Relaxed point defects in CdZnSi2P4 (I-4)

Each is one defect in a periodic cell, named by the atoms that it adds and removes. Nearby atoms may have rearranged, and its site needn't be the most stable one. Unless it was free, the lattice is the bulk crystal's, which may come from another functional.

One interstitial F atom (Cd6FP24Si12Zn6, charge -1), loosely relaxed in r2SCAN:
49
Lattice="2.7633 -8.29 -5.2562 2.7633 8.29 -5.2562 8.29 -2.7633 5.2562" pbc="T T T"
Si 8.283 -0.029 -7.889
Zn 5.506 -2.797 -7.842
P 4.244 1.143 -6.695
P 6.864 -1.238 -6.621
P 4.209 -4.307 -6.488
Cd 8.314 -2.815 -5.268
Si 5.525 -0.033 -5.281
Cd 8.26 2.739 -5.258
Si 5.501 5.504 -5.261
Si 5.523 -5.548 -5.225
P 4.319 -6.884 -3.893
P 6.723 -4.212 -3.875
P 12.246 -4.212 -3.901
P 4.314 -1.317 -3.883
P 9.856 -1.327 -3.924
P 6.702 1.296 -3.901
P 4.311 4.175 -3.911
Zn 2.772 -5.534 -2.658
Si 11.045 -2.785 -2.678
Zn 8.28 -0.016 -2.677
Si 11.016 2.742 -2.663
Zn 8.231 -5.527 -2.611
Si 5.515 -2.768 -2.642
Zn 2.734 -0.038 -2.62
Si 5.521 2.76 -2.645
P 9.685 -9.415 -1.475
P 6.947 -7.113 -1.364
P 4.07 -3.971 -1.384
P 9.599 -3.984 -1.398
P 1.408 -1.592 -1.372
P 6.971 -1.576 -1.39
P 9.581 1.537 -1.439
P 4.048 1.566 -1.396
P 6.995 3.95 -1.406
Si 8.32 -8.332 -0.065
Cd 11.086 -0.069 -0.106
Cd 11.008 -5.511 0.044
Si 8.28 -2.799 -0.022
Cd 5.471 -0.032 -0.045
Si 8.261 2.707 0.004
P 7.057 -4.098 1.338
P 9.523 -1.537 1.316
P 6.928 1.465 1.337
P 9.467 -7.001 1.364
P 3.952 -1.469 1.359
F 9.549 1.221 1.378
Si 8.458 0.183 2.423
Zn 5.558 -2.726 2.642
Cd 8.232 -2.737 5.208

One interstitial F atom (Cd6FP24Si12Zn6, charge +1), loosely relaxed in r2SCAN:
49
Lattice="2.7633 -8.29 -5.2562 2.7633 8.29 -5.2562 8.29 -2.7633 5.2562" pbc="T T T"
Zn 5.406 -2.981 -8.002
Si 8.202 -0.217 -7.948
Zn 5.493 2.729 -7.884
P 6.805 -1.543 -6.827
P 4.313 1.124 -6.613
P 4.138 -4.329 -6.534
Si 5.818 -0.113 -5.476
Cd 8.298 -2.807 -5.199
Si 11.059 -0.111 -5.172
Si 5.43 -5.535 -5.141
Cd 2.832 -2.68 -5.114
P 7.737 0.939 -4.783
P 4.302 4.189 -3.978
P 12.28 -4.308 -3.92
P 4.506 -1.138 -3.909
P 4.27 -6.916 -3.822
P 6.683 -4.206 -3.81
P 9.979 -1.507 -3.825
F 5.891 1.63 -3.277
Zn 8.481 -0.069 -2.737
Zn 2.811 0.076 -2.651
Zn 8.293 -5.39 -2.584
Si 11.171 -2.895 -2.575
Si 5.556 -2.653 -2.637
Si 5.329 2.934 -2.446
P 3.994 -3.837 -1.497
P 9.572 -9.491 -1.378
P 1.439 -1.499 -1.427
P 7.033 -1.458 -1.412
P 9.592 1.557 -1.401
P 6.974 3.97 -1.383
P 9.643 -3.957 -1.278
P 3.984 1.629 -1.245
P 6.621 -7.392 -1.079
Cd 11.088 -0.048 -0.098
Si 2.72 -2.708 -0.047
Si 8.346 -2.646 0.001
Cd 5.543 0.049 -0.036
Si 8.237 2.719 0.001
Cd 11.015 5.512 -0.014
Cd 5.425 -4.986 0.099
P 4.01 -1.466 1.291
P 9.481 -6.977 1.378
P 7.179 -3.952 1.408
P 9.53 -1.35 1.389
P 7.014 1.457 1.441
Si 8.287 -5.519 2.622
Zn 5.507 -2.74 2.629
Si 8.264 0.018 2.67

One interstitial F atom (Cd6FP24Si12Zn6, atomic moments summing to 0.5 μB), loosely relaxed in r2SCAN:
49
Lattice="2.7633 -8.29 -5.2562 2.7633 8.29 -5.2562 8.29 -2.7633 5.2562" pbc="T T T"
Zn 5.483 -2.903 -7.986
Si 8.294 -0.042 -7.896
Zn 5.49 2.764 -7.845
P 6.846 -1.395 -6.806
P 4.143 -4.288 -6.586
P 4.258 1.134 -6.62
Si 5.641 -0.155 -5.396
Cd 2.757 -2.68 -5.201
Cd 8.285 -2.718 -5.196
Si 5.395 -5.467 -5.136
P 7.445 0.758 -4.593
P 12.297 -4.278 -3.922
P 9.978 -1.395 -3.886
P 4.365 -1.231 -3.873
P 4.314 4.152 -3.947
P 4.264 -6.855 -3.807
P 6.696 -4.166 -3.843
F 5.947 1.609 -2.992
Zn 8.307 -5.499 -2.655
Zn 8.409 -0.131 -2.668
Si 11.137 -2.838 -2.64
Si 5.516 -2.703 -2.618
Zn 2.765 0.054 -2.615
Si 5.317 2.976 -2.34
P 9.636 -9.508 -1.376
P 7.047 -7.128 -1.447
P 4.063 -3.925 -1.385
P 9.605 -3.944 -1.383
P 1.453 -1.56 -1.385
P 6.97 -1.502 -1.364
P 9.597 1.548 -1.425
P 6.977 4.03 -1.331
P 3.922 1.648 -1.207
Cd 5.629 -5.395 -0.122
Cd 11.047 -0.054 -0.07
Si 8.327 -8.302 -0.02
Si 2.758 -2.754 0
Si 8.3 -2.717 -0.01
Cd 0.019 -0.01 0.004
Cd 5.501 0.057 -0.008
Si 8.289 2.741 -0.033
P 3.982 -1.443 1.339
P 9.505 -6.964 1.37
P 7.103 -4.043 1.362
P 9.501 -1.411 1.377
P 7.087 1.462 1.353
Si 8.29 -5.523 2.607
Zn 5.526 -2.735 2.615
Si 8.279 0.019 2.629

One interstitial Cl atom (Cd6ClP24Si12Zn6, charge -1), relaxed in r2SCAN:
49
Lattice="2.7633 -8.29 -5.2562 2.7633 8.29 -5.2562 8.29 -2.7633 5.2562" pbc="T T T"
Zn 5.563 -2.804 -7.874
Zn 5.53 2.699 -7.86
P 4.283 -4.392 -6.634
P 6.878 -1.262 -6.63
P 4.212 1.114 -6.628
Cd 2.853 -2.85 -5.283
Si 5.551 -0.06 -5.269
Si 5.534 -5.579 -5.196
Cd 8.321 -2.821 -5.228
Si 11.084 -0.006 -5.208
Si 5.482 5.49 -5.231
Cd 8.092 2.973 -4.977
P 12.369 -4.232 -3.922
P 9.933 -1.403 -3.877
P 4.284 -1.3 -3.886
P 4.305 4.143 -3.89
P 4.298 -6.885 -3.842
P 6.645 -4.125 -3.827
P 6.678 1.265 -3.808
Cl 7.484 -7.049 -3.531
Si 11.092 -2.883 -2.654
Zn 8.38 -0.02 -2.691
Si 5.623 -8.269 -2.601
Si 5.46 -2.724 -2.636
Zn 2.763 -0.033 -2.621
Si 5.492 2.726 -2.588
Zn 8.274 5.542 -2.625
Zn 7.729 -5.311 -2.042
P 9.598 -9.407 -1.451
P 7.104 -1.68 -1.485
P 9.727 1.548 -1.479
P 9.642 -4.09 -1.359
P 4.035 -3.958 -1.372
P 4.056 1.525 -1.382
P 7.013 3.915 -1.368
P 1.442 -1.558 -1.349
P 6.646 -7.169 -0.824
Cd 5.707 -0.094 -0.25
Cd 11.024 -10.972 -0.051
Si 8.47 2.734 -0.082
Si 8.371 -2.813 -0.015
Cd 11.069 -0.048 -0.036
P 7.406 1.365 1.188
P 3.983 -1.519 1.303
P 9.584 -7.001 1.373
P 7.158 -4.044 1.403
P 9.576 -1.519 1.352
Si 8.404 -0.014 2.537
Si 8.384 -5.533 2.572

One interstitial Cl atom (Cd6ClP24Si12Zn6, charge +1), loosely relaxed in r2SCAN:
49
Lattice="2.7633 -8.29 -5.2562 2.7633 8.29 -5.2562 8.29 -2.7633 5.2562" pbc="T T T"
Si 8.325 -0.048 -7.856
Zn 5.513 2.769 -7.876
Zn 6.176 -3.213 -7.4
P 4.188 1.182 -6.673
P 4.269 -4.496 -6.482
P 6.939 -1.206 -6.544
Si 5.485 -0.06 -5.289
Cd 8.277 2.732 -5.275
Si 5.532 5.497 -5.271
Si 5.582 -5.685 -5.17
Cd 2.789 -2.814 -5.249
Cd 8.33 -2.822 -5.171
P 11.816 -3.749 -4.326
P 6.704 1.263 -3.951
P 4.331 4.079 -3.989
P 6.744 -4.265 -3.865
P 4.314 -1.358 -3.893
P 9.73 -1.169 -3.907
P 4.327 -6.904 -3.797
Cl 12.451 -5.181 -3
Si 5.473 2.649 -2.727
Si 11.019 2.752 -2.658
Zn 8.319 -5.537 -2.628
Si 5.53 -2.798 -2.642
Si 10.865 -2.575 -2.627
Zn 2.75 -0.06 -2.624
Zn 8.185 0.043 -2.62
P 6.825 3.966 -1.533
P 9.595 -9.478 -1.405
P 6.988 -7.078 -1.397
P 4.083 -3.983 -1.382
P 9.621 -3.979 -1.37
P 1.423 -1.613 -1.37
P 6.976 -1.6 -1.384
P 4.094 1.46 -1.375
P 9.547 1.588 -1.392
Si 8.086 2.775 -0.191
Cd 10.957 -0.03 -0.054
Cd 0.11 0.072 -0.081
Si 8.287 -8.26 -0.026
Si 8.283 -2.794 -0.013
Cd 5.563 -0.049 0.011
P 7.062 -4.101 1.345
P 7.092 1.453 1.348
P 9.486 -6.978 1.372
P 3.958 -1.469 1.356
P 9.494 -1.494 1.372
Zn 5.521 -2.766 2.579
Si 8.323 -0.015 2.602

One interstitial Cl atom (Cd6ClP24Si12Zn6, atomic moments summing to 0.5 μB), loosely relaxed in r2SCAN:
49
Lattice="2.7633 -8.29 -5.2562 2.7633 8.29 -5.2562 8.29 -2.7633 5.2562" pbc="T T T"
Zn 5.501 -2.812 -7.862
Si 8.229 -0.046 -7.815
Zn 5.499 2.732 -7.845
P 4.226 -4.381 -6.593
P 6.797 -1.274 -6.579
P 4.162 1.148 -6.629
Si 5.482 -5.576 -5.186
Cd 8.281 -2.848 -5.217
Cd 13.74 -2.796 -5.209
Si 5.48 -0.03 -5.244
Si 11.041 -0.012 -5.234
Si 5.476 5.507 -5.205
Cd 8.161 2.813 -5.101
P 12.207 -4.301 -3.854
P 9.846 -1.362 -3.892
P 4.249 -1.317 -3.883
P 4.28 4.17 -3.856
P 4.277 -6.897 -3.83
Cl 8.86 -6.232 -3.77
P 6.57 -4.128 -3.84
P 6.66 1.274 -3.831
Si 11.003 -2.825 -2.638
Si 5.417 -2.733 -2.614
Zn 8.307 -0.018 -2.646
Si 5.482 2.73 -2.593
Zn 8.272 5.491 -2.6
Zn 2.826 -0.078 -2.53
Zn 7.718 -5.215 -2.118
P 9.742 1.586 -1.544
P 9.573 -9.499 -1.369
P 6.951 -1.583 -1.404
P 6.975 3.912 -1.369
P 4.021 -3.965 -1.328
P 9.555 -3.967 -1.314
P 1.432 -1.556 -1.321
P 4.049 1.548 -1.321
P 6.787 -7.144 -1.174
Cd 11.061 -5.548 -0.052
Si 8.415 2.697 -0.132
Si 8.288 -2.733 0.027
Cd 5.433 -0.115 -0.035
Cd 11.015 -0.017 -0.007
P 8.05 0.635 0.661
P 9.556 -6.997 1.331
P 7.1 -4.062 1.367
P 9.612 -1.611 1.449
P 3.929 -1.475 1.44
Si 8.392 -5.498 2.529
Si 8.423 -0.161 2.688

One interstitial Ni atom (Cd6NiP24Si12Zn6, charge +2, atomic moments summing to 1.5 μB), loosely relaxed in r2SCAN:
49
Lattice="2.7633 -8.29 -5.2562 2.7633 8.29 -5.2562 8.29 -2.7633 5.2562" pbc="T T T"
Zn 5.532 -2.785 -7.93
Si 8.231 -0.026 -7.902
Zn 5.526 2.72 -7.898
P 6.829 -1.25 -6.65
P 4.205 1.177 -6.655
P 4.25 -4.314 -6.618
Si 5.548 -5.554 -5.285
Cd 8.279 -2.787 -5.274
Si 5.525 -0.018 -5.298
Cd 2.781 -2.801 -5.239
Si 11.044 -0.02 -5.137
P 4.302 -6.866 -3.944
P 6.747 -4.252 -3.904
P 12.181 -4.288 -3.889
P 9.825 -1.372 -3.871
P 4.341 -1.331 -3.916
P 6.753 1.287 -3.938
P 4.332 4.216 -3.944
Ni 8.144 -8.392 -2.894
Si 5.542 -2.786 -2.69
Zn 2.775 -0.023 -2.677
Zn 8.291 -0.015 -2.663
Si 5.534 2.752 -2.715
Zn 8.299 -5.467 -2.606
Si 11.036 -2.804 -2.62
Si 11.041 2.744 -2.622
Zn 8.306 5.446 -2.619
P 4.076 1.568 -1.451
P 9.574 -9.434 -1.374
P 4.096 -3.989 -1.447
P 1.444 -1.553 -1.415
P 7.014 -1.622 -1.431
P 9.585 1.523 -1.391
P 6.932 3.939 -1.401
P 6.989 -7.146 -1.35
P 9.625 -3.994 -1.328
Cd 5.561 -0.01 -0.267
Si 2.753 -2.807 -0.104
Si 8.234 2.714 -0.057
Cd 5.502 -5.466 0.013
Si 8.302 -2.774 0.001
Cd 11.058 -0.017 -0.036
Cd 11.023 5.409 0.028
P 3.944 -1.487 1.336
P 9.5 -6.976 1.407
P 7.099 -4.092 1.366
P 9.513 -1.453 1.357
P 7.057 1.393 1.448
Si 8.379 -0.008 2.648

One interstitial Ni atom (Cd6NiP24Si12Zn6, charge +4, atomic moments summing to 1.3 μB), loosely relaxed in r2SCAN:
49
Lattice="2.7633 -8.29 -5.2562 2.7633 8.29 -5.2562 8.29 -2.7633 5.2562" pbc="T T T"
Zn 5.539 -2.806 -7.92
Zn 5.557 2.706 -7.859
Si 8.213 -0.07 -7.847
P 4.238 -4.324 -6.621
P 6.798 -1.271 -6.623
P 4.218 1.183 -6.62
Si 5.56 -5.56 -5.271
Cd 8.285 -2.796 -5.262
Si 5.537 -0.024 -5.254
Cd 2.807 2.778 -5.251
Cd 2.795 -2.819 -5.221
Cd 2.802 8.14 -5.185
Si 11.056 -0.062 -5.016
P 4.318 -6.869 -3.915
P 6.756 -4.251 -3.897
P 12.218 -4.255 -3.865
P 4.334 -1.332 -3.901
P 6.788 1.285 -3.922
P 4.391 4.261 -3.926
P 9.792 -1.401 -3.806
Ni 8.469 -8.229 -2.864
Si 5.552 -2.79 -2.672
Zn 2.791 0.001 -2.684
Si 5.563 2.765 -2.695
Zn 8.267 -5.495 -2.591
Si 11.047 -2.814 -2.568
Zn 8.29 -0.001 -2.605
Si 11.092 2.755 -2.575
Zn 8.324 5.415 -2.597
P 4.075 1.586 -1.472
P 7.07 -7.256 -1.372
P 4.116 -3.99 -1.42
P 7.008 -1.617 -1.412
P 1.511 -1.527 -1.402
P 9.621 1.535 -1.372
P 6.951 3.95 -1.379
P 9.53 -9.471 -1.323
P 9.616 -4.026 -1.317
Cd 5.493 -0.029 -0.268
Cd 5.549 -5.473 0.027
Si 2.838 -2.752 -0.046
Si 8.305 -2.778 0.015
Si 8.303 2.757 -0.047
P 9.521 -1.44 1.348
P 9.532 -6.979 1.448
P 7.132 -4.107 1.389
P 4.043 -1.423 1.439
P 7.106 1.41 1.366
Si 8.362 -0.05 2.675

One interstitial Ni atom (Cd6NiP24Si12Zn6, charge +1, atomic moments summing to 0.7 μB), loosely relaxed in r2SCAN:
49
Lattice="2.7633 -8.29 -5.2562 2.7633 8.29 -5.2562 8.29 -2.7633 5.2562" pbc="T T T"
Zn 5.649 -2.774 -7.888
P 4.233 -4.392 -6.599
P 6.856 -1.177 -6.639
P 4.219 1.226 -6.637
Cd 2.778 -2.758 -5.257
Cd 8.309 -2.744 -5.272
Si 5.522 0.01 -5.27
Si 5.616 -5.531 -5.231
P 4.348 -6.815 -3.893
P 6.772 -4.181 -3.884
P 12.22 -4.153 -3.905
P 4.34 -1.321 -3.901
P 9.841 -1.283 -3.903
P 6.742 1.314 -3.903
P 4.338 4.181 -3.918
Ni 11.45 -6.009 -2.93
Si 5.549 -8.282 -2.643
Zn 2.772 -5.512 -2.638
Zn 8.289 -5.52 -2.638
Si 5.534 -2.768 -2.639
Si 11.031 -2.702 -2.622
Zn 2.776 -0.024 -2.647
Zn 8.283 0.01 -2.647
Si 5.541 2.745 -2.648
P 9.603 -9.524 -1.355
P 6.992 -7.087 -1.383
P 4.099 -3.973 -1.38
P 9.617 -3.965 -1.385
P 1.464 -1.574 -1.384
P 6.998 -1.572 -1.399
P 4.092 1.548 -1.39
P 9.621 1.551 -1.409
P 6.962 3.973 -1.39
Cd 5.458 -0.111 -0.077
Si 8.3 2.743 -0.061
Si 8.302 -8.28 -0.005
Cd 5.543 -5.531 -0.007
Si 2.777 -2.779 -0.015
Si 8.293 -2.774 -0.01
Cd 0.078 -0.002 -0.008
Cd 11.041 0.001 -0.015
P 6.999 1.404 1.287
P 9.512 -6.967 1.358
P 7.096 -4.086 1.357
P 3.964 -1.475 1.388
P 9.519 -1.47 1.352
Si 8.305 -5.527 2.604
Zn 5.548 -2.783 2.618
Si 8.326 -0.079 2.643

One interstitial Ni atom (Cd6NiP24Si12Zn6, charge +3, atomic moments summing to 2 μB), loosely relaxed in r2SCAN:
49
Lattice="2.7633 -8.29 -5.2562 2.7633 8.29 -5.2562 8.29 -2.7633 5.2562" pbc="T T T"
Zn 5.534 -2.764 -7.917
P 4.17 -4.278 -6.67
P 6.812 -1.196 -6.66
P 4.209 1.217 -6.639
Si 5.427 -5.519 -5.286
Cd 8.308 -2.659 -5.29
Si 5.513 0.009 -5.269
Si 11.049 0.025 -5.228
Cd 2.762 8.275 -5.249
Ni 8.376 -5.519 -5.137
P 4.293 -6.839 -3.889
P 6.726 -4.263 -3.938
P 12.257 -4.197 -3.87
P 4.338 -1.323 -3.9
P 9.85 -1.313 -3.882
P 6.747 1.3 -3.91
P 4.315 4.219 -3.928
Si 5.523 2.757 -2.732
Si 5.516 -8.274 -2.632
Zn 2.749 -5.511 -2.631
Si 11.049 -2.755 -2.615
Si 5.549 -2.723 -2.602
Zn 2.76 -0.073 -2.625
Zn 8.295 0.004 -2.644
Si 11.05 2.773 -2.619
Zn 8.285 -5.534 -2.516
P 6.962 -7.088 -1.361
P 4.103 -3.975 -1.402
P 9.594 -3.959 -1.364
P 1.445 -1.561 -1.358
P 7.023 -1.549 -1.365
P 9.608 1.543 -1.398
P 4.106 1.627 -1.362
P 6.963 3.912 -1.391
P 9.585 -9.491 -1.335
Cd 5.528 -5.515 0.005
Cd 11.034 -5.519 0.021
Si 2.78 -2.772 -0.021
Si 8.29 -2.774 0.044
Cd 5.488 -0.099 -0.02
Cd 11.047 -0.012 -0.008
Si 8.358 2.755 0.005
P 9.492 -6.954 1.385
P 7.055 -4.08 1.397
P 3.948 -1.451 1.385
P 9.517 -1.442 1.389
P 7.087 1.467 1.354
Zn 5.543 -2.691 2.616
Si 8.287 -0.061 2.669

One interstitial Ni atom (Cd12NiP48Si24Zn12), loosely relaxed in r2SCAN:
97
Lattice="-8.29 -8.29 -5.2562 8.29 -8.29 -5.2562 5.5266 -5.5266 10.5125" pbc="T T T"
P 1.568 -15.128 -9.123
Zn -0.008 -13.808 -7.881
P 1.319 -17.778 -6.62
P -4.207 -12.267 -6.628
P 1.32 -12.253 -6.62
Cd 2.701 -13.918 -5.316
Si -0.008 -11.053 -5.255
Si 5.489 -11.063 -5.282
Cd -2.761 -8.298 -5.259
Cd 2.766 -8.299 -5.261
Cd -8.238 -8.322 -5.236
P 4.227 -12.381 -3.969
P 4.319 -17.908 -3.875
P 1.176 -15.289 -3.867
P -1.206 -12.371 -3.883
P -4.326 -9.745 -3.89
P 1.179 -9.719 -3.895
P 6.674 -9.72 -3.89
P -1.207 -6.844 -3.889
P 4.297 -6.819 -3.885
Ni 5.965 -11.61 -2.861
Zn 2.735 -11.043 -2.659
Zn 2.761 -16.582 -2.621
Si -0.007 -13.814 -2.619
Si 5.539 -13.846 -2.622
Zn -2.765 -11.054 -2.629
Zn 8.374 -11.085 -2.593
Si -5.519 -8.297 -2.629
Si -0.011 -8.284 -2.622
Si 5.497 -8.256 -2.626
Zn -2.762 -5.524 -2.638
Zn 2.74 -5.521 -2.621
P -1.447 -15.024 -1.364
P 4.069 -15.021 -1.371
P 1.444 -12.611 -1.374
P -1.445 -9.506 -1.369
P 4.062 -9.491 -1.383
P -4.056 -7.111 -1.383
P 1.433 -7.084 -1.363
P 6.966 -7.082 -1.371
P -1.454 -3.967 -1.375
P 4.101 -20.569 -1.328
P 7.016 -12.708 -1.302
Cd 5.526 -16.573 -0.011
Si 2.759 -13.816 -0.002
Si 8.356 -13.829 0.041
Cd -0.002 -11.061 0.005
Cd 5.523 -11.068 -0.021
Si -2.754 -8.31 0.012
Si 2.75 -8.292 0.006
Si 8.268 -8.3 0.002
Cd -0.021 -5.521 0.006
Cd 5.523 -5.528 0.007
Si 2.77 -2.778 -0.001
P 3.965 -18.02 1.37
P 1.559 -15.134 1.371
P 7.096 -15.138 1.365
P -1.565 -12.505 1.38
P 3.965 -12.502 1.366
P 9.527 -12.495 1.401
P 1.557 -9.614 1.378
P 7.075 -9.629 1.366
P -1.554 -6.994 1.373
P 3.97 -6.986 1.371
P 1.577 -4.104 1.366
Si 2.76 -16.579 2.631
Si 8.289 -16.575 2.629
Zn -0.002 -13.821 2.633
Zn 5.532 -13.817 2.616
Zn 11.077 -13.811 2.646
Si -2.765 -11.062 2.645
Si 2.764 -11.059 2.63
Si 8.295 -11.056 2.635
Zn 0.003 -8.298 2.637
Zn 5.531 -8.298 2.63
Si 2.781 -5.539 2.635
P 4.213 -15.377 3.876
P 9.734 -15.36 3.858
P 1.318 -12.262 3.892
P 6.848 -12.262 3.884
P -1.318 -9.855 3.89
P 4.21 -9.857 3.884
P 9.741 -9.854 3.887
P 1.337 -6.743 3.891
P 4.214 -4.324 3.887
Si 0 -11.055 5.26
Si 5.527 -11.06 5.251
Si 11.054 -11.052 5.264
Cd 2.772 -8.307 5.265
Cd 8.292 -8.297 5.257
Si 5.526 -5.529 5.261
Cd 2.765 -2.767 5.254
P 1.198 -9.74 6.632
P 6.722 -9.737 6.622
P 4.324 -6.844 6.631
Si 5.519 -8.297 7.883
P 6.978 -7.108 9.136

One interstitial Co atom (Cd6CoP24Si12Zn6, charge +3, atomic moments summing to 3.1 μB), loosely relaxed in r2SCAN:
49
Lattice="2.7633 -8.29 -5.2562 2.7633 8.29 -5.2562 8.29 -2.7633 5.2562" pbc="T T T"
Cd 5.516 -0.007 -10.484
Zn 5.517 -2.747 -7.903
Zn 5.492 2.788 -7.875
P 4.157 -4.274 -6.664
P 6.8 -1.179 -6.652
P 4.189 1.229 -6.62
Si 5.397 -5.507 -5.266
Cd 8.286 -2.609 -5.26
Si 5.501 0.025 -5.263
Si 11.035 0.041 -5.218
Cd 8.281 2.781 -5.236
Co 8.328 -5.49 -5.14
P 4.278 -6.828 -3.863
P 6.705 -4.238 -3.941
P 4.333 -1.313 -3.893
P 9.842 -1.286 -3.858
P 6.732 1.31 -3.887
P 4.296 4.231 -3.909
P 12.232 -4.185 -3.849
Si 5.503 2.766 -2.723
Si 5.505 -8.262 -2.623
Si 5.524 -2.713 -2.584
Si 11.029 -2.738 -2.6
Zn 2.729 -0.082 -2.635
Zn 8.283 0.023 -2.623
Si 11.042 2.786 -2.614
Zn 8.271 -5.519 -2.503
P 6.951 -7.078 -1.352
P 4.092 -3.975 -1.384
P 7.004 -1.542 -1.361
P 9.602 1.561 -1.387
P 6.949 3.941 -1.362
P 9.572 -9.485 -1.31
P 9.585 -3.95 -1.346
P 1.425 -1.553 -1.339
P 4.073 1.633 -1.342
Cd 11.024 -5.508 0.033
Si 2.767 -2.768 -0.018
Si 8.27 -2.762 0.048
Cd 5.48 -0.108 -0.003
Cd 11.028 0.001 0.004
Si 8.355 2.772 0.007
P 7.065 1.475 1.337
P 9.48 -6.944 1.397
P 7.046 -4.07 1.407
P 3.926 -1.445 1.394
P 9.492 -1.43 1.4
Zn 5.542 -2.672 2.611
Si 8.265 -0.058 2.692

One interstitial Co atom (Cd6CoP24Si12Zn6, charge +1, atomic moments summing to 1.8 μB), loosely relaxed in r2SCAN:
49
Lattice="2.7633 -8.29 -5.2562 2.7633 8.29 -5.2562 8.29 -2.7633 5.2562" pbc="T T T"
Zn 5.522 -2.734 -7.878
P 4.179 -4.281 -6.64
P 6.84 -1.179 -6.633
P 4.201 1.229 -6.626
Si 5.456 -5.495 -5.256
Cd 8.275 -2.728 -5.257
Si 5.52 0.021 -5.271
Cd 2.776 -8.281 -5.244
P 4.298 -6.82 -3.875
P 6.718 -4.204 -3.903
P 12.281 -4.17 -3.864
P 4.339 -1.309 -3.896
P 9.843 -1.3 -3.895
P 6.719 1.329 -3.889
P 4.301 4.251 -3.9
Si 5.492 2.779 -2.693
Si 5.514 -8.255 -2.624
Zn 2.752 -5.5 -2.62
Zn 8.277 -5.498 -2.611
Si 5.531 -2.749 -2.625
Si 11.056 -2.735 -2.635
Zn 2.779 -0.042 -2.636
Zn 8.289 0.023 -2.64
P 7.056 4.075 -1.46
P 9.622 -9.471 -1.35
P 6.971 -7.071 -1.372
P 4.087 -3.952 -1.372
P 9.613 -3.946 -1.387
P 1.442 -1.547 -1.365
P 6.997 -1.549 -1.386
P 4.059 1.615 -1.355
P 9.607 1.58 -1.392
Co 5.963 2.602 -0.326
Si 8.283 -8.267 0
Cd 5.526 -5.515 0.002
Cd 11.035 -5.499 0.014
Si 2.764 -2.752 -0.014
Si 8.311 -2.751 -0.009
Cd 5.524 -0.09 0.01
Cd 11.045 0.026 -0.008
Si 8.356 2.799 0.003
P 7.098 -4.067 1.342
P 9.49 -6.956 1.377
P 3.938 -1.428 1.384
P 9.519 -1.436 1.375
P 7.128 1.495 1.388
Zn 5.629 -2.642 2.531
Si 8.294 -5.504 2.619
Si 8.304 -0.026 2.639

One interstitial Co atom (Cd6CoP24Si12Zn6, atomic moments summing to 1.1 μB), relaxed in r2SCAN:
49
Lattice="2.7633 -8.29 -5.2562 2.7633 8.29 -5.2562 8.29 -2.7633 5.2562" pbc="T T T"
Cd 5.523 -0.005 -10.478
Zn 5.522 -2.736 -7.878
Si 8.275 0.026 -7.871
P 4.205 -4.298 -6.628
P 6.843 -1.189 -6.615
P 4.197 1.222 -6.626
Si 5.491 -5.521 -5.25
Cd 8.309 -2.774 -5.279
Si 5.52 0.022 -5.262
Si 5.511 5.536 -5.248
P 4.299 -6.824 -3.864
P 6.721 -4.201 -3.895
P 12.248 -4.201 -3.867
P 4.326 -1.299 -3.887
P 9.837 -1.299 -3.898
P 6.724 1.336 -3.897
P 4.297 4.229 -3.887
Zn 2.752 -5.5 -2.615
Zn 8.291 -5.516 -2.647
Si 5.526 -2.746 -2.628
Si 11.054 -2.74 -2.642
Zn 2.771 -0.012 -2.62
Zn 8.285 0.033 -2.639
Si 5.552 2.812 -2.649
P 7.083 4.082 -1.521
P 6.976 -7.074 -1.374
P 9.613 -3.953 -1.393
P 4.078 -3.944 -1.363
P 1.437 -1.546 -1.361
P 6.989 -1.548 -1.384
P 4.077 1.599 -1.352
P 9.598 1.586 -1.377
P 9.642 -9.462 -1.339
Co 5.957 2.635 -0.361
Si 8.288 -8.268 0.002
Cd 5.527 -5.515 -0.002
Cd 11.049 -5.507 0.003
Si 8.315 -2.744 -0.018
Cd 5.514 -0.068 0.007
Cd 11.042 0.028 -0.005
Si 8.28 2.805 -0.021
P 7.103 -4.059 1.338
P 9.491 -6.948 1.378
P 3.938 -1.423 1.386
P 9.503 -1.427 1.38
P 7.107 1.457 1.357
Zn 5.645 -2.617 2.536
Si 8.283 -5.506 2.628
Si 8.293 0.014 2.633

One interstitial Co atom (Cd6CoP24Si12Zn6, charge +2, atomic moments summing to 2.5 μB), loosely relaxed in r2SCAN:
49
Lattice="2.7633 -8.29 -5.2562 2.7633 8.29 -5.2562 8.29 -2.7633 5.2562" pbc="T T T"
Zn 5.522 -2.764 -7.918
Si 8.181 -0.008 -7.867
Zn 5.505 2.752 -7.857
P 4.24 -4.297 -6.605
P 6.793 -1.228 -6.613
P 4.187 1.199 -6.617
Si 5.535 -5.534 -5.263
Cd 8.271 -2.754 -5.253
Si 5.505 0.004 -5.259
Cd 2.773 2.793 -5.258
Cd 2.771 -2.784 -5.22
Cd 2.775 8.196 -5.198
Si 11.043 -0.008 -5.126
P 4.287 -6.824 -3.899
P 6.75 -4.239 -3.892
P 12.201 -4.235 -3.872
P 4.333 -1.325 -3.89
P 6.745 1.315 -3.911
P 4.35 4.257 -3.922
P 9.816 -1.342 -3.85
Co 8.325 -8.301 -2.918
Si 5.543 -2.779 -2.669
Zn 2.774 -0.008 -2.665
Si 5.535 2.788 -2.693
Zn 8.26 -5.474 -2.562
Si 11.031 -2.774 -2.603
Zn 8.285 0.02 -2.634
Si 11.047 2.773 -2.599
Zn 8.316 5.495 -2.584
P 4.106 -3.974 -1.41
P 7.013 -1.609 -1.417
P 1.467 -1.535 -1.388
P 4.058 1.607 -1.449
P 9.588 1.563 -1.364
P 6.934 3.983 -1.385
P 9.612 -9.442 -1.32
P 6.97 -7.163 -1.348
P 9.62 -3.985 -1.327
Cd 5.524 0.003 -0.303
Si 2.794 -2.769 -0.064
Cd 5.523 -5.462 0.039
Si 8.302 -2.761 0.013
Si 8.258 2.787 -0.047
P 9.492 -6.957 1.425
P 7.099 -4.058 1.394
P 3.945 -1.391 1.398
P 9.521 -1.442 1.365
P 7.103 1.414 1.409
Si 8.382 0 2.65
